Relaxed crystal structures

Ba2N (P-3m1), relaxed in r2SCAN:
{"group": "P-3m1", "cell": {"a": 4.006, "c": 7.662}, "sites": [["Ba", "2d", "1/3", "2/3", 0.1947], ["N", "1a", 0, 0, 0]]}

NaSr2N (P-3m1), relaxed in r2SCAN:
{"group": "P-3m1", "cell": {"a": 3.832, "c": 10.12}, "sites": [["Sr", "2d", "1/3", "2/3", 0.1347], ["N", "1a", 0, 0, 0], ["Na", "1b", 0, 0, 0.5]]}

SrCaN (P-3m1), relaxed in r2SCAN:
{"group": "P-3m1", "cell": {"a": 3.707, "c": 13.505}, "sites": [["Ca", "2d", "1/3", "2/3", 0.1485], ["N", "2c", 0, 0, 0.2379], ["Sr", "2d", "1/3", "2/3", 0.658]]}

Ca3N (P-3m1), relaxed in BEEF-vdW:
{"group": "P-3m1", "cell": {"a": 3.678, "c": 9.631}, "sites": [["Ca", "2d", "1/3", "2/3", 0.129], ["N", "1a", 0, 0, 0], ["Ca", "1b", 0, 0, 0.5]]}

Ca6N (P-3m1), relaxed in BEEF-vdW:
{"group": "P-3m1", "cell": {"a": 3.767, "c": 19.325}, "sites": [["Ca", "2d", "1/3", "2/3", 0.0635], ["Ca", "2c", 0, 0, 0.2475], ["Ca", "2d", "1/3", "2/3", 0.5838], ["N", "1a", 0, 0, 0]]}

Ca4N (P-3m1), relaxed in BEEF-vdW:
{"group": "P-3m1", "cell": {"a": 3.713, "c": 12.979}, "sites": [["Ca", "2d", "1/3", "2/3", 0.0955], ["Ca", "2d", "1/3", "2/3", 0.6248], ["N", "1a", 0, 0, 0]]}

Ca5N (P-3m1), relaxed in r2SCAN:
{"group": "P-3m1", "cell": {"a": 3.724, "c": 16.241}, "sites": [["Ca", "2d", "1/3", "2/3", 0.0751], ["Ca", "2d", "1/3", "2/3", 0.7002], ["Ca", "1b", 0, 0, 0.5], ["N", "1a", 0, 0, 0]]}
